Relaxed structures from a DFT study of CH4 adsorbed on dried amorphous SiO2, with strained, exposed Si and 1.4 free OH per nm²

They can include metastable forms and reference structures, such as a clean host or a free molecule. Learned potentials proposed many of the starting structures, and made any amorphous part.

A slab (CH12O58Si29), relaxed in r2SCAN+rVV10 with the first 34 atoms held:
100
Lattice="12.0481 0 0 -0.1842 12.0409 0 0 0 27" pbc="T T F"
H 6.495 8.504 5
H 1.397 2.37 5.221
H 5.891 4.253 5.189
H 11.44 11.547 5.236
O 0.269 11.591 5.618
O 0.771 2.226 5.933
O 8.161 3.645 6.092
H 10.633 4.226 6.212
Si 6.606 3.958 6.436
Si 6.571 8.685 6.449
Si 0.771 0.764 6.654
O 7.192 10.182 6.744
H 2.94 4.14 6.884
Si 9.444 3.98 7.027
O 5.941 2.668 7.147
O 7.549 7.546 7.092
O 5.076 8.57 7.086
O 2.237 0.405 7.21
O 6.488 5.182 7.481
O 9.145 0.083 7.704
O 11.695 0.874 7.784
O 9.067 5.368 7.81
O 3.884 10.753 7.875
O 9.703 2.679 7.951
Si 7.654 6.183 7.968
Si 7.948 10.878 8
Si 3.326 0.06 8.346
Si 10.2 1.178 8.301
Si 4.285 9.267 8.312
O 8.806 9.659 8.647
O 2.967 8.441 8.835
O 6.863 11.426 9.101
O 5.329 9.28 9.562
O 2.308 11.819 9.685
Si 2.979 4.294 8.354
O 3.069 5.886 8.522
Si 5.341 2.506 8.634
O 4.484 1.143 8.652
O 4.335 3.698 9.006
O 1.746 3.639 9.204
O 6.593 2.645 9.645
O 7.396 6.401 9.553
Si 2.861 7.041 9.604
O 10.465 1.077 9.869
O 1.403 6.798 10.274
Si 9.109 9.525 10.278
O 9.171 3.246 10.539
O 4.093 7.122 10.668
O 10.524 10.165 10.729
Si 7.07 11.623 10.682
Si 7.736 2.517 10.755
Si 1.371 3.322 10.762
O 9.014 7.994 10.785
O 8.117 0.939 10.856
Si 10.458 2.299 10.92
O 11.812 3.16 10.878
Si 7.741 7.004 11.017
Si 5.051 8.418 10.954
O 7.952 10.337 11.084
Si 2.029 0.293 11.162
O 2.093 1.934 11.23
O 6.449 7.856 11.523
O 0.312 11.913 11.495
O 5.792 11.927 11.643
O 1.784 4.629 11.674
Si 1.206 6.169 11.76
O 4.317 9.385 12.013
Si 11.336 10.76 12.01
O 8.069 5.882 12.143
O 7.218 2.974 12.189
O 10.215 1.599 12.336
O 2.824 11.635 12.254
O 11.744 6.116 12.35
O 0.225 9.559 12.564
O 1.945 7.311 12.681
H 5.173 4.972 12.866
Si 3.612 10.436 13.023
O 10.258 11.334 13.141
Si 9.331 0.524 13.226
Si 6.261 0.081 13.277
O 7.695 11.721 13.311
Si 1.202 8.581 13.418
H 3.613 4.629 13.637
C 4.54 5.19 13.726
H 4.3 6.253 13.745
Si 7.534 2.65 13.751
Si 8.276 5.699 13.764
O 2.476 9.556 13.869
O 4.854 11.175 13.863
O 6.254 1.579 13.986
Si 11.42 6.346 13.953
O 9.817 6.115 14.116
O 8.82 1.749 14.243
O 7.84 4.174 14.275
O 0.098 7.781 14.368
H 5.042 4.894 14.648
H 6.429 6.652 14.56
O 7.382 6.763 14.588
O 0.14 5.252 14.872
H 11.756 4.406 15.006

A slab (CH12O58Si29), relaxed in r2SCAN+rVV10 with the first 34 atoms held:
100
Lattice="12.0481 0 0 -0.1842 12.0409 0 0 0 27" pbc="T T F"
H 6.495 8.504 5
H 1.397 2.37 5.221
H 5.891 4.253 5.189
H 11.44 11.547 5.236
O 0.269 11.591 5.618
O 0.771 2.226 5.933
O 8.161 3.645 6.092
H 10.633 4.226 6.212
Si 6.606 3.958 6.436
Si 6.571 8.685 6.449
Si 0.771 0.764 6.654
O 7.192 10.182 6.744
H 2.94 4.14 6.884
Si 9.444 3.98 7.027
O 5.941 2.668 7.147
O 7.549 7.546 7.092
O 5.076 8.57 7.086
O 2.237 0.405 7.21
O 6.488 5.182 7.481
O 9.145 0.083 7.704
O 11.695 0.874 7.784
O 9.067 5.368 7.81
O 3.884 10.753 7.875
O 9.703 2.679 7.951
Si 7.654 6.183 7.968
Si 7.948 10.878 8
Si 3.326 0.06 8.346
Si 10.2 1.178 8.301
Si 4.285 9.267 8.312
O 8.806 9.659 8.647
O 2.967 8.441 8.835
O 6.863 11.426 9.101
O 5.329 9.28 9.562
O 2.308 11.819 9.685
Si 2.979 4.294 8.354
O 3.069 5.886 8.522
Si 5.341 2.506 8.634
O 4.484 1.143 8.651
O 4.335 3.698 9.006
O 1.746 3.639 9.203
O 6.593 2.646 9.645
O 7.396 6.401 9.553
Si 2.86 7.041 9.603
O 10.465 1.076 9.869
O 1.403 6.797 10.272
Si 9.109 9.525 10.278
O 9.171 3.246 10.539
O 4.092 7.122 10.667
O 10.524 10.165 10.728
Si 7.07 11.623 10.682
Si 7.736 2.518 10.755
Si 1.37 3.322 10.761
O 9.013 7.994 10.785
O 8.117 0.939 10.856
Si 10.457 2.299 10.92
O 11.812 3.16 10.877
Si 7.74 7.004 11.017
Si 5.051 8.418 10.954
O 7.952 10.337 11.084
Si 2.029 0.293 11.161
O 2.094 1.934 11.23
O 6.448 7.856 11.522
O 0.312 11.914 11.495
O 5.792 11.928 11.642
O 1.783 4.629 11.672
Si 1.205 6.17 11.758
O 4.317 9.385 12.013
Si 11.336 10.761 12.01
O 8.069 5.881 12.141
O 7.218 2.974 12.188
O 10.215 1.6 12.336
O 11.744 6.117 12.349
O 2.824 11.636 12.253
O 0.225 9.56 12.563
O 1.945 7.311 12.679
H 5.193 4.952 12.833
Si 3.612 10.436 13.023
O 10.258 11.335 13.14
Si 9.331 0.524 13.225
Si 6.261 0.082 13.277
O 7.695 11.721 13.311
Si 1.202 8.581 13.417
H 3.632 4.603 13.601
C 4.555 5.171 13.689
H 4.306 6.233 13.698
Si 7.534 2.65 13.75
Si 8.275 5.699 13.762
O 2.475 9.557 13.868
O 4.854 11.175 13.862
O 6.254 1.58 13.985
Si 11.418 6.347 13.951
O 9.816 6.118 14.114
O 8.82 1.75 14.243
O 7.841 4.174 14.275
O 0.098 7.781 14.366
H 5.055 4.886 14.615
H 6.427 6.649 14.554
O 7.38 6.763 14.584
O 0.137 5.251 14.87
H 11.752 4.406 15.004

A slab (CH12O58Si29), relaxed in r2SCAN+rVV10 with the first 34 atoms held:
100
Lattice="12.0481 0 0 -0.1842 12.0409 0 0 0 27" pbc="T T F"
H 6.495 8.504 5
H 1.397 2.37 5.221
H 5.891 4.253 5.189
H 11.44 11.547 5.236
O 0.269 11.591 5.618
O 0.771 2.226 5.933
O 8.161 3.645 6.092
H 10.633 4.226 6.212
Si 6.606 3.958 6.436
Si 6.571 8.685 6.449
Si 0.771 0.764 6.654
O 7.192 10.182 6.744
H 2.94 4.14 6.884
Si 9.444 3.98 7.027
O 5.941 2.668 7.147
O 7.549 7.546 7.092
O 5.076 8.57 7.086
O 2.237 0.405 7.21
O 6.488 5.182 7.481
O 9.145 0.083 7.704
O 11.695 0.874 7.784
O 9.067 5.368 7.81
O 3.884 10.753 7.875
O 9.703 2.679 7.951
Si 7.654 6.183 7.968
Si 7.948 10.878 8
Si 3.326 0.06 8.346
Si 10.2 1.178 8.301
Si 4.285 9.267 8.312
O 8.806 9.659 8.647
O 2.967 8.441 8.835
O 6.863 11.426 9.101
O 5.329 9.28 9.562
O 2.308 11.819 9.685
Si 2.982 4.293 8.354
O 3.074 5.886 8.518
Si 5.342 2.504 8.633
O 4.484 1.142 8.651
O 4.337 3.697 9.007
O 1.748 3.64 9.204
O 6.597 2.64 9.641
O 7.396 6.401 9.553
Si 2.862 7.039 9.6
O 10.464 1.078 9.87
O 1.402 6.792 10.263
Si 9.108 9.525 10.278
O 9.17 3.246 10.541
O 4.092 7.12 10.666
O 10.523 10.164 10.728
Si 7.069 11.623 10.682
Si 7.736 2.517 10.755
Si 1.373 3.323 10.762
O 9.012 7.994 10.786
O 8.117 0.938 10.864
Si 10.459 2.301 10.92
O 11.813 3.162 10.877
Si 7.739 7.004 11.017
Si 5.049 8.417 10.954
O 7.951 10.337 11.084
Si 2.027 0.292 11.161
O 2.093 1.933 11.23
O 6.447 7.856 11.522
O 0.31 11.913 11.494
O 5.789 11.925 11.641
O 1.787 4.63 11.673
Si 1.205 6.169 11.752
O 4.313 9.385 12.012
Si 11.332 10.762 12.01
O 8.066 5.883 12.144
O 7.21 2.979 12.185
O 10.218 1.603 12.337
O 11.742 6.114 12.34
O 2.82 11.633 12.254
O 0.219 9.562 12.569
O 1.94 7.315 12.668
H 4.846 5.313 13.019
Si 3.609 10.434 13.022
O 10.251 11.337 13.137
Si 9.325 0.529 13.221
Si 6.256 0.08 13.276
O 7.69 11.722 13.313
Si 1.198 8.579 13.415
Si 7.523 2.654 13.747
Si 8.275 5.699 13.765
Si 11.422 6.338 13.944
O 2.473 9.553 13.868
O 4.85 11.173 13.862
O 6.246 1.58 13.98
H 3.414 5.026 14.029
C 4.408 5.467 14.005
O 9.821 6.1 14.112
O 8.812 1.757 14.235
H 4.311 6.536 14.202
O 7.819 4.178 14.275
O 0.098 7.772 14.363
H 6.443 6.658 14.589
O 7.396 6.771 14.592
H 5.021 4.99 14.77
O 0.149 5.241 14.856
H 11.774 4.388 14.973

A slab (H8O58Si29), relaxed in r2SCAN+rVV10 with the first 34 atoms held:
95
Lattice="12.0481 0 0 -0.1842 12.0409 0 0 0 27" pbc="T T F"
H 6.495 8.504 5
H 1.397 2.37 5.221
H 5.891 4.253 5.189
H 11.44 11.547 5.236
O 0.269 11.591 5.618
O 0.771 2.226 5.933
O 8.161 3.645 6.092
H 10.633 4.226 6.212
Si 6.606 3.958 6.436
Si 6.571 8.685 6.449
Si 0.771 0.764 6.654
O 7.192 10.182 6.744
H 2.94 4.14 6.884
Si 9.444 3.98 7.027
O 5.941 2.668 7.147
O 7.549 7.546 7.092
O 5.076 8.57 7.086
O 2.237 0.405 7.21
O 6.488 5.182 7.481
O 9.145 0.083 7.704
O 11.695 0.874 7.784
O 9.067 5.368 7.81
O 3.884 10.753 7.875
O 9.703 2.679 7.951
Si 7.654 6.183 7.968
Si 7.948 10.878 8
Si 3.326 0.06 8.346
Si 10.2 1.178 8.301
Si 4.285 9.267 8.312
O 8.806 9.659 8.647
O 2.967 8.441 8.835
O 6.863 11.426 9.101
O 5.329 9.28 9.562
O 2.308 11.819 9.685
Si 2.98 4.294 8.355
O 3.068 5.886 8.523
Si 5.341 2.505 8.633
O 4.483 1.143 8.651
O 4.337 3.699 9.005
O 1.748 3.639 9.206
O 6.596 2.64 9.642
O 7.395 6.402 9.553
Si 2.86 7.041 9.605
O 10.465 1.078 9.87
O 1.405 6.797 10.279
Si 9.109 9.525 10.278
O 9.172 3.246 10.541
O 4.093 7.123 10.668
O 10.525 10.164 10.727
Si 7.07 11.623 10.682
Si 7.737 2.516 10.754
Si 1.374 3.323 10.765
O 9.013 7.994 10.786
O 8.118 0.938 10.861
Si 10.46 2.3 10.92
O 11.814 3.163 10.878
Si 7.738 7.006 11.017
Si 5.049 8.42 10.954
O 7.953 10.337 11.084
Si 2.028 0.292 11.161
O 2.094 1.932 11.23
O 6.447 7.86 11.523
O 0.311 11.912 11.494
O 5.791 11.925 11.642
O 1.792 4.627 11.678
Si 1.211 6.165 11.766
O 4.313 9.387 12.012
Si 11.335 10.76 12.01
O 8.061 5.886 12.145
O 7.213 2.975 12.185
O 10.219 1.601 12.336
O 2.822 11.636 12.254
O 11.749 6.108 12.356
O 0.224 9.559 12.562
O 1.947 7.308 12.688
Si 3.609 10.436 13.023
O 10.254 11.335 13.138
Si 9.329 0.527 13.222
Si 6.259 0.079 13.276
O 7.693 11.722 13.313
Si 1.2 8.579 13.418
Si 7.524 2.651 13.746
Si 8.272 5.697 13.764
O 2.472 9.558 13.87
O 4.852 11.173 13.863
O 6.248 1.578 13.982
Si 11.418 6.343 13.956
O 9.815 6.104 14.114
O 8.815 1.757 14.235
O 7.811 4.179 14.274
O 0.091 7.782 14.366
H 6.439 6.677 14.602
O 7.393 6.769 14.596
O 0.136 5.26 14.888
H 11.757 4.412 15.029
